Relaxed surfaces of ZrIr3 (Pm-3m)

Miller indices refer to the conventional cell with roughly a = 4.0 Å. A slab's termination, or an adsorbate's site, needn't be the most stable one. Unless it was free, the lattice is the bulk crystal's, which may come from another functional.

A (111) slab (21 Ir and 7 Zr atoms), relaxed in r2SCAN:
28
Lattice="5.5935 0 0 2.7967 4.8441 0 0 0 28.7012" pbc="T T F"
Zr 0 0 7.514
Ir 4.211 2.431 7.585
Ir 6.976 2.431 7.585
Ir 5.593 4.826 7.585
Ir 1.379 0.796 9.772
Ir 4.214 0.796 9.772
Zr 5.593 3.229 9.804
Ir 2.797 3.251 9.772
Zr 2.797 1.615 12.082
Ir 5.593 1.611 12.063
Ir 4.192 4.039 12.063
Ir 6.995 4.039 12.063
Zr 0 0 14.351
Ir 2.797 0 14.351
Ir 1.398 2.422 14.351
Ir 4.195 2.422 14.351
Ir 1.395 0.805 16.638
Ir 4.198 0.805 16.638
Ir 2.797 3.233 16.638
Zr 5.593 3.229 16.619
Zr 2.797 1.615 18.897
Ir 5.593 1.593 18.929
Ir 4.176 4.048 18.929
Ir 7.011 4.048 18.929
Ir 2.797 0.018 21.116
Ir 1.414 2.413 21.116
Ir 4.179 2.413 21.116
Zr 0 0 21.187

A (110) slab (36 Ir and 12 Zr atoms), relaxed in r2SCAN:
48
Lattice="5.5935 0 0 0 7.9104 0 0 0 31.7804" pbc="T T F"
Ir 1.418 5.933 7.684
Ir 4.176 5.933 7.684
Zr 0 0.005 8.94
Zr 0 3.95 8.94
Ir 2.797 3.975 8.999
Ir 2.797 7.891 8.999
Ir 1.429 1.978 10.227
Ir 4.165 1.978 10.227
Ir 1.379 5.933 10.308
Ir 4.214 5.933 10.308
Ir 0 -0.001 11.675
Zr 2.797 0.016 11.733
Zr 2.797 3.939 11.733
Ir 0 3.956 11.675
Ir 1.388 1.978 13.08
Ir 4.205 1.978 13.08
Ir 1.397 5.933 13.088
Ir 4.197 5.933 13.088
Zr 0 3.963 14.501
Ir 2.797 3.962 14.494
Zr 0 7.902 14.501
Ir 2.797 7.904 14.494
Ir 1.396 1.978 15.872
Ir 4.197 1.978 15.872
Ir 1.401 5.933 15.908
Ir 4.193 5.933 15.908
Ir 0 0.007 17.286
Zr 2.797 0.008 17.28
Ir 0 3.949 17.286
Zr 2.797 3.947 17.28
Ir 1.4 1.978 18.693
Ir 4.194 1.978 18.693
Ir 1.409 5.933 18.7
Ir 4.185 5.933 18.7
Zr 0 3.972 20.047
Zr 0 7.894 20.047
Ir 2.797 0.001 20.105
Ir 2.797 3.955 20.105
Ir 1.417 1.978 21.472
Ir 4.176 1.978 21.472
Ir 1.368 5.933 21.553
Ir 4.226 5.933 21.553
Ir 0 0.02 22.782
Ir 0 3.935 22.782
Zr 2.797 3.96 22.84
Zr 2.797 7.906 22.84
Ir 1.379 1.978 24.096
Ir 4.214 1.978 24.096

A (221) slab (48 Ir and 16 Zr atoms), relaxed in r2SCAN:
64
Lattice="5.5935 0 0 0 16.7804 0 0 0 25.5472" pbc="T T F"
Ir 1.386 1.303 7.673
Ir 4.208 1.303 7.673
Zr 2.797 15.825 8.203
Zr 0 7.431 8.259
Ir 2.797 7.359 8.317
Ir 0 15.804 8.275
Ir 1.399 5.171 8.895
Ir 4.194 5.171 8.895
Ir 1.4 13.555 8.902
Ir 4.194 13.555 8.902
Zr 2.797 2.813 9.45
Ir 0 2.882 9.392
Zr 0 11.198 9.488
Ir 2.797 11.206 9.568
Ir 1.416 8.892 10.059
Ir 4.178 8.892 10.059
Ir 1.419 0.457 10.152
Ir 4.175 0.457 10.152
Zr 2.797 6.527 10.839
Ir 0 6.559 10.788
Zr 0 14.896 10.835
Ir 2.797 14.927 10.809
Ir 1.399 4.185 11.47
Ir 4.195 4.185 11.47
Ir 1.391 12.572 11.472
Ir 4.202 12.572 11.472
Zr 0 1.877 12.094
Ir 2.797 1.874 12.082
Zr 2.797 10.238 12.101
Ir 0 10.258 12.068
Ir 1.392 7.916 12.775
Ir 4.201 7.916 12.775
Ir 1.392 16.323 12.772
Ir 4.201 16.323 12.772
Zr 2.797 14.001 13.446
Zr 0 5.581 13.453
Ir 2.797 5.584 13.466
Ir 0 13.98 13.48
Ir 1.399 3.273 14.077
Ir 4.195 3.273 14.077
Ir 1.391 11.667 14.075
Ir 4.202 11.667 14.075
Zr 2.797 0.931 14.708
Zr 0 9.342 14.712
Ir 2.797 9.312 14.738
Ir 0 0.899 14.759
Ir 1.419 7.001 15.396
Ir 4.175 7.001 15.396
Ir 1.416 15.347 15.488
Ir 4.178 15.347 15.488
Ir 2.797 13.032 15.98
Zr 2.797 4.645 16.097
Zr 0 13.041 16.059
Ir 0 4.576 16.155
Ir 1.4 10.684 16.645
Ir 4.194 10.684 16.645
Ir 1.399 2.287 16.652
Ir 4.194 2.287 16.652
Ir 2.797 0.099 17.23
Zr 0 0.027 17.288
Ir 0 8.434 17.272
Zr 2.797 8.414 17.345
Ir 1.386 6.155 17.874
Ir 4.208 6.155 17.874

A (211) slab (42 Ir and 14 Zr atoms), relaxed in r2SCAN:
56
Lattice="5.5935 0 0 0 13.7012 0 0 0 26.3029" pbc="T T F"
Ir 1.423 13.699 7.677
Ir 4.17 13.699 7.677
Zr 0 2.245 8.34
Ir 2.797 2.196 8.411
Zr 0 9.079 8.41
Ir 2.797 9.388 8.492
Ir 1.343 11.444 9.126
Ir 4.251 11.444 9.126
Ir 1.377 4.515 9.178
Ir 4.216 4.515 9.178
Ir 0 6.778 9.849
Zr 2.797 6.861 9.818
Ir 0 0.015 9.96
Zr 2.797 13.699 10.013
Ir 1.382 2.279 10.741
Ir 4.211 2.279 10.741
Ir 1.368 9.115 10.712
Ir 4.225 9.115 10.712
Zr 0 4.575 11.544
Ir 2.797 4.597 11.499
Zr 0 11.413 11.57
Ir 2.797 11.412 11.583
Ir 1.413 6.869 12.306
Ir 4.18 6.869 12.306
Ir 1.398 0 12.374
Ir 4.195 0 12.374
Ir 0 2.284 13.151
Zr 2.797 2.284 13.151
Ir 0 9.134 13.151
Zr 2.797 9.134 13.151
Ir 1.398 4.567 13.929
Ir 4.195 4.567 13.929
Ir 1.413 11.399 13.997
Ir 4.18 11.399 13.997
Zr 0 6.856 14.733
Ir 2.797 6.856 14.72
Zr 0 13.693 14.758
Ir 2.797 13.671 14.804
Ir 1.382 2.288 15.562
Ir 4.211 2.288 15.562
Ir 1.368 9.153 15.591
Ir 4.225 9.153 15.591
Ir 0 4.552 16.343
Zr 2.797 4.569 16.289
Zr 2.797 11.407 16.485
Ir 0 11.491 16.454
Ir 1.377 0.052 17.125
Ir 4.216 0.052 17.125
Ir 1.343 6.824 17.177
Ir 4.251 6.824 17.177
Ir 2.797 8.88 17.811
Ir 2.797 2.371 17.892
Zr 0 9.189 17.893
Zr 0 2.322 17.963
Ir 1.423 4.569 18.626
Ir 4.17 4.569 18.626

A (111) slab (12 Ir and 4 Zr atoms), relaxed in RPBE:
16
Lattice="5.6502 0 0 2.8251 4.8932 0 0 0 21.9201" pbc="T T F"
Zr 0 0 7.523
Ir 4.247 2.452 7.58
Ir 7.053 2.452 7.58
Ir 5.65 4.882 7.58
Ir 1.395 0.805 9.814
Ir 4.255 0.805 9.814
Ir 2.825 3.282 9.814
Zr 5.65 3.262 9.787
Zr 2.825 1.631 12.133
Ir 5.65 1.611 12.106
Ir 4.22 4.088 12.106
Ir 7.08 4.088 12.106
Ir 2.825 0.011 14.34
Ir 1.422 2.441 14.34
Ir 4.228 2.441 14.34
Zr 0 0 14.397

A (111) slab with CO added as an adsorbate (1 C, 36 Ir, 1 O and 12 Zr atoms), relaxed in RPBE with the first 24 atoms held:
50
Lattice="8.4753 4.8932 0 0 9.7865 0 0 0 21.9201" pbc="T T F"
Zr 0 0 6.273
Ir 1.403 2.452 6.33
Ir 4.247 2.452 6.33
Ir 0 4.882 6.33
Zr 2.825 4.893 6.273
Ir 5.65 4.882 6.33
Ir 1.422 7.345 6.33
Ir 4.228 7.345 6.33
Ir 7.072 7.345 6.33
Ir 2.825 9.775 6.33
Zr 5.65 9.786 6.273
Ir 7.053 12.239 6.33
Zr 0 3.262 8.537
Zr 5.65 3.262 8.537
Zr 2.825 8.155 8.537
Ir 1.395 0.805 8.564
Ir 2.825 3.282 8.564
Ir 1.43 5.699 8.564
Ir 4.22 5.699 8.564
Ir 7.08 5.699 8.564
Ir 0 8.176 8.564
Ir 5.65 8.176 8.564
Ir 4.255 10.592 8.564
Ir 7.045 10.592 8.564
Ir 0.001 1.613 10.854
Zr 2.826 1.631 10.869
Ir 1.435 4.094 10.863
Ir 4.223 4.087 10.854
Zr 0.001 6.525 10.908
Ir 2.823 6.498 10.863
Zr 5.651 6.524 10.869
Ir 1.388 8.982 10.863
Ir 4.254 8.98 10.854
Ir 7.042 8.987 10.863
Ir 5.654 11.391 10.863
Ir 7.089 13.875 10.863
Ir 1.443 2.459 13.085
Ir 5.677 4.913 13.084
Ir 4.243 7.309 13.085
Ir 7.035 7.352 13.085
Ir 2.801 9.807 13.084
Ir 4.234 12.202 13.084
Zr 0.001 0.061 13.15
Ir 0.001 4.847 13.151
Zr 2.878 4.863 13.15
Ir 1.455 7.363 13.151
Zr 5.599 9.757 13.15
Ir 7.023 12.257 13.151
C 0.002 6.524 14.444
O 0 6.525 15.664

A (111) slab with CO added as an adsorbate (1 C, 36 Ir, 1 O and 12 Zr atoms), relaxed in RPBE with the first 24 atoms held:
50
Lattice="8.4753 4.8932 0 0 9.7865 0 0 0 21.9201" pbc="T T F"
Zr 0 0 6.273
Ir 1.403 2.452 6.33
Ir 4.247 2.452 6.33
Ir 0 4.882 6.33
Zr 2.825 4.893 6.273
Ir 5.65 4.882 6.33
Ir 1.422 7.345 6.33
Ir 4.228 7.345 6.33
Ir 7.072 7.345 6.33
Ir 2.825 9.775 6.33
Zr 5.65 9.786 6.273
Ir 7.053 12.239 6.33
Zr 0 3.262 8.537
Zr 5.65 3.262 8.537
Zr 2.825 8.155 8.537
Ir 1.395 0.805 8.564
Ir 2.825 3.282 8.564
Ir 1.43 5.699 8.564
Ir 4.22 5.699 8.564
Ir 7.08 5.699 8.564
Ir 0 8.176 8.564
Ir 5.65 8.176 8.564
Ir 4.255 10.592 8.564
Ir 7.045 10.592 8.564
Ir 0.024 1.62 10.879
Ir 1.435 4.063 10.879
Ir 4.214 4.086 10.863
Ir 7.087 4.095 10.859
Zr 0.006 6.518 10.879
Ir 2.822 6.495 10.859
Zr 5.659 6.523 10.879
Ir 1.394 8.988 10.863
Ir 4.261 8.985 10.858
Ir 7.055 8.976 10.857
Zr 2.831 11.414 10.89
Ir 5.65 11.391 10.858
Zr 2.819 4.908 13.139
Ir 5.636 4.903 13.086
Zr 8.46 4.892 13.139
Ir 1.397 7.348 13.086
Ir 4.248 7.33 13.083
Ir 7.019 7.34 13.094
Ir 2.869 9.771 13.072
Ir 8.454 9.826 13.094
Ir 4.274 12.203 13.072
Ir 7.077 12.23 13.083
Zr 5.666 9.778 13.151
Ir 1.365 2.475 13.304
C 1.561 2.361 15.147
O 1.667 2.298 16.31
